Relaxed structures from a DFT study of the etch step (*Si)SiCl3 → *SiCl + SiCl2(g) (SiCl2 leaving; once the site has reacted with 2 Cl2; Ge in place of one of the site's Si neighbours) on Si(100)-(2×1), with one Cl on each dimer atom

They can include metastable forms and reference structures, such as a clean host or a free molecule. Learned potentials proposed many of the starting structures, and made any amorphous part.

A slab (Cl10GeH16Si54), relaxed in r2SCAN+rVV10 with the first 32 atoms held:
81
Lattice="10.8715 0 0 0 10.8715 0 0 0 27.5" pbc="T T F"
H 0.805 0.805 6.004
H 6.24 0.804 6
H 1.913 1.913 6.004
H 7.35 1.914 6
H 3.523 3.523 6.004
H 8.958 3.522 6
H 4.63 4.63 6.004
H 10.068 4.632 6
H 0.804 6.24 6
H 6.241 6.241 6.004
H 1.914 7.35 6
H 7.348 7.348 6.004
H 3.522 8.958 6
H 8.959 8.959 6.004
H 4.632 10.068 6
H 10.066 10.066 6.004
Si 0 0 6.927
Si 5.436 0 6.927
Si 2.718 2.718 6.927
Si 8.154 2.718 6.927
Si 0 5.436 6.927
Si 5.436 5.436 6.927
Si 2.718 8.154 6.927
Si 8.154 8.154 6.927
Si 4.077 1.359 8.286
Si 9.513 1.359 8.286
Si 1.359 4.077 8.286
Si 6.795 4.077 8.286
Si 4.077 6.795 8.286
Si 9.513 6.795 8.286
Si 1.359 9.513 8.286
Si 6.795 9.513 8.286
Si 8.141 0.015 9.647
Si 2.704 5.439 9.635
Si 8.158 5.414 9.631
Si 0.03 8.115 9.64
Si 5.427 8.167 9.625
Si 2.711 0.046 9.656
Si 5.454 2.691 9.654
Si 10.859 2.732 9.654
Si 4.065 4.067 10.946
Si 6.799 6.793 10.934
Si 9.53 9.5 10.918
Si 1.375 1.444 11.038
Si 9.46 4.035 11.04
Si 4.1 9.561 10.981
Si 6.805 1.357 11.083
Si 1.362 6.75 11.062
Si 5.438 5.405 12.244
Si 8.178 8.135 12.254
Si 2.761 8.197 12.313
Si 0.007 10.856 12.256
Si 2.751 2.839 12.439
Si 10.783 5.399 12.405
Si 5.454 10.845 12.444
Si 8.148 2.69 12.522
Si 4.267 6.93 13.558
Si 1.349 9.51 13.641
Si 4.037 1.362 13.724
Si 9.448 6.797 13.726
Si 6.905 9.453 13.718
Si 9.508 1.15 13.772
Si 6.708 4.146 13.76
Ge 0.998 3.875 13.915
Si 2.284 0.352 14.927
Cl 2.993 6.084 14.924
Si 6.001 7.693 14.909
Si 10.489 8.544 14.878
Si 7.642 5.939 14.97
Si 8.732 10.17 14.974
Si 0.427 1.851 15.056
Si 5.334 2.753 15.084
Cl 0.453 5.009 15.805
Cl 6.712 1.688 16.165
Cl 4.098 3.559 16.508
Cl 5.336 8.101 16.806
Cl 0.238 8.16 16.797
Cl 2.893 10.718 16.822
Cl 8.02 5.461 16.931
Cl 10.828 2.029 17.042
Cl 8.415 10.196 17.014

A slab (Cl10GeH16Si54), relaxed in r2SCAN+rVV10 with the first 32 atoms held:
81
Lattice="10.8715 0 0 0 10.8715 0 0 0 27.5" pbc="T T F"
H 0.805 0.805 6.004
H 6.24 0.804 6
H 1.913 1.913 6.004
H 7.35 1.914 6
H 3.523 3.523 6.004
H 8.958 3.522 6
H 4.63 4.63 6.004
H 10.068 4.632 6
H 0.804 6.24 6
H 6.241 6.241 6.004
H 7.348 7.348 6.004
H 1.914 7.35 6
H 3.522 8.958 6
H 8.959 8.959 6.004
H 4.632 10.068 6
H 10.066 10.066 6.004
Si 0 0 6.927
Si 5.436 0 6.927
Si 2.718 2.718 6.927
Si 8.154 2.718 6.927
Si 0 5.436 6.927
Si 5.436 5.436 6.927
Si 2.718 8.154 6.927
Si 8.154 8.154 6.927
Si 4.077 1.359 8.286
Si 9.513 1.359 8.286
Si 1.359 4.077 8.286
Si 6.795 4.077 8.286
Si 4.077 6.795 8.286
Si 9.513 6.795 8.286
Si 1.359 9.513 8.286
Si 6.795 9.513 8.286
Si 8.141 0.015 9.647
Si 2.704 5.44 9.635
Si 8.158 5.415 9.632
Si 0.03 8.116 9.64
Si 5.428 8.166 9.625
Si 2.711 0.046 9.655
Si 5.455 2.691 9.654
Si 10.859 2.733 9.654
Si 4.065 4.067 10.944
Si 6.799 6.793 10.936
Si 9.529 9.499 10.919
Si 1.375 1.443 11.036
Si 9.461 4.036 11.041
Si 4.101 9.561 10.98
Si 6.806 1.358 11.082
Si 1.362 6.75 11.061
Si 5.436 5.405 12.246
Si 8.178 8.135 12.256
Si 2.76 8.199 12.312
Si 0.006 10.857 12.255
Si 2.752 2.836 12.433
Si 10.784 5.4 12.408
Si 5.455 10.846 12.442
Si 8.149 2.692 12.521
Si 4.263 6.93 13.559
Si 1.349 9.512 13.639
Si 4.039 1.363 13.72
Si 9.448 6.798 13.729
Si 6.905 9.453 13.719
Si 9.512 1.155 13.772
Si 6.709 4.147 13.76
Ge 1.007 3.88 13.92
Si 2.287 0.352 14.923
Cl 2.976 6.092 14.921
Si 5.997 7.693 14.91
Si 10.489 8.547 14.879
Si 7.641 5.94 14.971
Si 8.732 10.174 14.975
Si 0.433 1.854 15.055
Si 5.334 2.754 15.081
Cl 0.423 5.016 15.803
Cl 6.708 1.693 16.171
Cl 4.091 3.562 16.497
Cl 5.337 8.1 16.809
Cl 0.238 8.165 16.798
Cl 2.897 10.717 16.817
Cl 8.01 5.466 16.935
Cl 10.835 2.028 17.041
Cl 8.414 10.2 17.015

A slab (Cl10GeH16Si54), relaxed in r2SCAN+rVV10 with the first 32 atoms held:
81
Lattice="10.8715 0 0 0 10.8715 0 0 0 27.5" pbc="T T F"
H 0.805 0.805 6.004
H 6.24 0.804 6
H 1.913 1.913 6.004
H 7.35 1.914 6
H 3.523 3.523 6.004
H 8.958 3.522 6
H 4.63 4.63 6.004
H 10.068 4.632 6
H 0.804 6.24 6
H 6.241 6.241 6.004
H 7.348 7.348 6.004
H 1.914 7.35 6
H 3.522 8.958 6
H 8.959 8.959 6.004
H 4.632 10.068 6
H 10.066 10.066 6.004
Si 0 0 6.927
Si 5.436 0 6.927
Si 2.718 2.718 6.927
Si 8.154 2.718 6.927
Si 0 5.436 6.927
Si 5.436 5.436 6.927
Si 2.718 8.154 6.927
Si 8.154 8.154 6.927
Si 4.077 1.359 8.286
Si 9.513 1.359 8.286
Si 1.359 4.077 8.286
Si 6.795 4.077 8.286
Si 4.077 6.795 8.286
Si 9.513 6.795 8.286
Si 1.359 9.513 8.286
Si 6.795 9.513 8.286
Si 8.141 0.015 9.646
Si 2.705 5.439 9.635
Si 8.155 5.416 9.633
Si 0.03 8.115 9.64
Si 5.428 8.166 9.625
Si 2.711 0.047 9.655
Si 5.455 2.691 9.654
Si 10.858 2.733 9.654
Si 4.066 4.067 10.945
Si 6.795 6.792 10.94
Si 9.53 9.499 10.918
Si 1.374 1.444 11.037
Si 9.461 4.037 11.04
Si 4.101 9.562 10.978
Si 6.806 1.357 11.082
Si 1.363 6.75 11.061
Si 5.431 5.404 12.254
Si 8.179 8.135 12.255
Si 2.762 8.199 12.31
Si 0.006 10.856 12.255
Si 2.754 2.836 12.434
Si 10.786 5.398 12.407
Si 5.456 10.844 12.442
Si 8.15 2.692 12.521
Si 4.263 6.936 13.567
Si 1.349 9.51 13.639
Si 4.039 1.36 13.719
Si 9.449 6.797 13.727
Si 6.908 9.454 13.718
Si 9.511 1.153 13.771
Si 6.71 4.144 13.761
Ge 1.005 3.874 13.917
Si 2.287 0.35 14.923
Cl 2.971 6.138 14.946
Si 6.005 7.695 14.91
Si 10.489 8.546 14.878
Si 7.644 5.938 14.971
Si 8.732 10.175 14.975
Si 0.432 1.85 15.054
Si 5.331 2.753 15.08
Cl 0.438 5.007 15.802
Cl 6.695 1.69 16.179
Cl 4.079 3.573 16.482
Cl 5.35 8.107 16.811
Cl 0.233 8.162 16.799
Cl 2.899 10.714 16.816
Cl 8.018 5.462 16.933
Cl 10.837 2.025 17.041
Cl 8.418 10.206 17.015

A slab (Cl10GeH16Si54), relaxed in r2SCAN+rVV10 with the first 32 atoms held:
81
Lattice="10.8715 0 0 0 10.8715 0 0 0 27.5" pbc="T T F"
H 0.805 0.805 6.004
H 6.24 0.804 6
H 1.913 1.913 6.004
H 7.35 1.914 6
H 3.523 3.523 6.004
H 8.958 3.522 6
H 4.63 4.63 6.004
H 10.068 4.632 6
H 0.804 6.24 6
H 6.241 6.241 6.004
H 1.914 7.35 6
H 7.348 7.348 6.004
H 3.522 8.958 6
H 8.959 8.959 6.004
H 4.632 10.068 6
H 10.066 10.066 6.004
Si 0 0 6.927
Si 5.436 0 6.927
Si 2.718 2.718 6.927
Si 8.154 2.718 6.927
Si 0 5.436 6.927
Si 5.436 5.436 6.927
Si 2.718 8.154 6.927
Si 8.154 8.154 6.927
Si 4.077 1.359 8.286
Si 9.513 1.359 8.286
Si 1.359 4.077 8.286
Si 6.795 4.077 8.286
Si 4.077 6.795 8.286
Si 9.513 6.795 8.286
Si 1.359 9.513 8.286
Si 6.795 9.513 8.286
Si 8.138 0.015 9.646
Si 10.858 2.728 9.625
Si 2.712 5.449 9.635
Si 0.037 8.133 9.64
Si 2.747 10.849 9.63
Si 5.466 2.703 9.656
Si 8.102 5.445 9.655
Si 5.423 8.165 9.655
Si 1.364 1.34 10.916
Si 4.106 4.111 10.946
Si 9.527 9.506 10.923
Si 9.456 4.055 10.98
Si 6.706 6.779 11.041
Si 6.798 1.347 11.086
Si 1.412 6.81 11.056
Si 4.119 9.546 11.056
Si 2.791 2.676 12.195
Si 8.162 8.156 12.248
Si 10.801 5.441 12.285
Si 0.017 10.864 12.263
Si 2.777 8.212 12.444
Si 8.169 2.707 12.452
Si 5.278 5.461 12.467
Si 5.467 10.865 12.521
Ge 1.213 3.865 13.483
Si 9.494 6.815 13.643
Si 9.57 1.262 13.74
Si 6.762 4.128 13.711
Si 1.351 9.579 13.72
Si 4.011 1.432 13.756
Si 6.973 9.484 13.779
Si 4.165 7.088 14.008
Cl 2.276 5.3 14.771
Si 7.779 5.865 14.915
Si 10.474 8.54 14.875
Si 2.216 0.508 14.975
Si 0.472 2.156 14.955
Si 6.218 7.671 15.03
Si 8.834 10.284 14.979
Si 5.394 2.814 15.081
Cl 3.173 7.84 15.782
Cl 6.492 1.439 16.137
Cl 4.57 3.988 16.548
Cl 0.106 2.868 16.839
Cl 8.295 5.251 16.807
Cl 0.001 7.904 16.787
Cl 2.709 0.155 16.94
Cl 6.15 8.171 17.027
Cl 8.839 10.611 17.02
